Relaxed surfaces of Ba3AlNO3H2 (Fmm2)

Miller indices refer to the conventional cell with roughly a = 10.2 Å, b = 11.7 Å, c = 10.3 Å. A slab's termination, or an adsorbate's site, needn't be the most stable one. Unless it was free, the lattice is the bulk crystal's, which may come from another functional.

A (110) slab (6 Al, 18 Ba, 12 H, 6 N and 18 O atoms), relaxed in r2SCAN+rVV10:
60
Lattice="7.8038 0 0 0 10.1879 0 0 0 27.4895" pbc="T T F"
H 7.232 2.042 7.854
H 2.66 7.618 8.056
O 4.644 0.553 8.21
Al 6.249 0.022 8.407
N 7.525 1.309 8.512
Ba 2.287 10.143 8.523
O 6.847 8.717 9.018
Ba 4.821 6.963 9.604
Ba 0.852 3.505 9.751
Ba 0.851 6.933 9.847
O 6.608 5.109 9.88
Ba 4.868 2.749 9.97
O 3.176 4.809 10.006
N 2.273 1.512 10.996
O 2.265 8.899 10.984
Ba 7.605 0.051 11.324
H 2.7 2.356 11.396
O 4.948 0.205 11.553
Al 3.18 0.053 11.766
H 7.038 2.614 11.791
Al 3.041 5.033 11.773
H 7.181 7.681 11.942
H 3.489 7.408 11.967
O 1.288 5.017 12.057
N 3.914 6.566 12.382
Ba 6.528 5.169 12.486
O 3.899 3.719 12.624
O 3.044 10.138 13.556
Ba 5.307 1.792 13.745
Ba 1.405 2.652 13.745
Ba 1.405 7.754 13.745
Ba 5.307 8.548 13.745
O 7.571 10.138 13.933
O 6.716 3.719 14.866
Ba 4.087 5.169 15.004
N 6.7 6.566 15.108
O 1.523 5.017 15.432
H 7.125 7.408 15.523
H 3.433 7.681 15.547
Al 7.434 0.053 15.723
H 3.577 2.614 15.698
Al 7.573 5.033 15.717
O 5.666 0.205 15.937
H 0.111 2.356 16.093
Ba 3.01 0.051 16.165
N 0.537 1.512 16.494
O 0.546 8.899 16.506
Ba 5.746 2.749 17.52
O 7.438 4.809 17.483
O 4.006 5.109 17.61
Ba 1.96 6.933 17.643
Ba 1.959 3.505 17.738
Ba 5.793 6.963 17.885
O 3.768 8.717 18.472
N 3.09 1.309 18.978
Ba 0.524 10.143 18.967
Al 4.365 0.022 19.083
O 5.97 0.553 19.28
H 0.151 7.618 19.434
H 3.383 2.042 19.635

A (110) slab (10 Al, 30 Ba, 20 H, 10 N and 30 O atoms), relaxed in r2SCAN+rVV10 with the first 36 atoms held:
100
Lattice="7.8038 0 0 0 10.1879 0 0 0 35.2368" pbc="T T F"
O 7.547 10.14 13.858
O 6.662 3.715 14.945
N 6.69 6.556 14.971
Ba 4.133 5.142 15.069
O 1.492 5.047 15.408
H 7.147 7.385 15.375
H 3.62 2.575 15.648
Al 7.454 10.17 15.647
Al 7.531 5.076 15.716
H 3.561 7.669 15.715
H 0.034 2.291 15.988
O 5.689 10.14 15.955
Ba 3.048 0.048 16.294
N 0.491 1.462 16.393
O 0.519 8.809 16.418
O 7.437 5.047 17.505
Ba 5.776 2.603 17.618
Ba 1.874 3.454 17.618
Ba 1.874 6.859 17.618
Ba 5.776 7.697 17.618
O 4.114 5.047 17.732
N 3.257 1.462 18.844
O 3.228 8.809 18.819
Ba 0.7 0.048 18.943
H 3.713 2.291 19.249
O 5.863 10.14 19.282
Al 4.02 5.076 19.521
H 0.187 7.669 19.522
H 0.128 2.575 19.588
Al 4.098 10.17 19.589
O 2.255 5.047 19.829
H 4.405 7.385 19.862
Ba 7.418 5.142 20.168
O 4.89 3.715 20.292
N 4.861 6.556 20.266
O 4.004 10.14 21.379
H 7.253 2.002 7.834
H 2.669 7.583 8.061
O 4.654 0.529 8.193
Al 6.257 10.173 8.38
N 7.537 1.269 8.495
Ba 2.305 10.109 8.531
O 6.839 8.677 8.998
Ba 4.832 6.904 9.592
Ba 0.862 3.481 9.736
O 6.625 5.085 9.865
Ba 0.857 6.904 9.852
Ba 4.881 2.7 9.975
O 3.206 4.754 10.021
N 2.258 1.491 11.001
O 2.263 8.879 11.011
Ba 7.599 0.031 11.287
H 2.693 2.342 11.378
O 4.929 0.207 11.55
Al 3.164 0.046 11.788
H 7.033 2.583 11.792
Al 3.048 4.985 11.788
H 7.204 7.651 11.921
O 1.291 4.961 12.037
H 3.479 7.36 11.96
N 3.903 6.526 12.394
Ba 6.536 5.131 12.484
O 3.909 3.689 12.662
O 3.041 10.141 13.582
Ba 1.427 2.603 13.728
Ba 1.427 7.727 13.743
Ba 5.29 8.534 13.663
Ba 5.314 1.762 13.768
Ba 6.237 1.762 21.469
Ba 2.32 2.603 21.509
Ba 2.32 7.727 21.494
Ba 6.261 8.534 21.574
O 0.706 10.141 21.654
O 7.642 3.689 22.574
Ba 5.015 5.131 22.753
N 7.648 6.526 22.843
O 2.456 4.961 23.2
H 0.269 7.36 23.277
H 4.347 7.651 23.316
Al 0.584 0.046 23.449
H 4.519 2.583 23.445
Al 0.699 4.985 23.449
O 6.622 0.207 23.687
Ba 3.953 0.031 23.949
H 1.055 2.342 23.859
N 1.49 1.491 24.236
O 1.484 8.879 24.226
O 0.542 4.754 25.216
Ba 6.67 2.7 25.262
O 4.927 5.085 25.372
Ba 2.891 6.904 25.385
Ba 2.885 3.481 25.5
Ba 6.719 6.904 25.645
O 4.712 8.677 26.239
N 4.015 1.269 26.741
Ba 1.442 10.109 26.705
Al 5.295 10.173 26.857
O 6.898 0.529 27.043
H 1.078 7.583 27.176
H 4.298 2.002 27.403
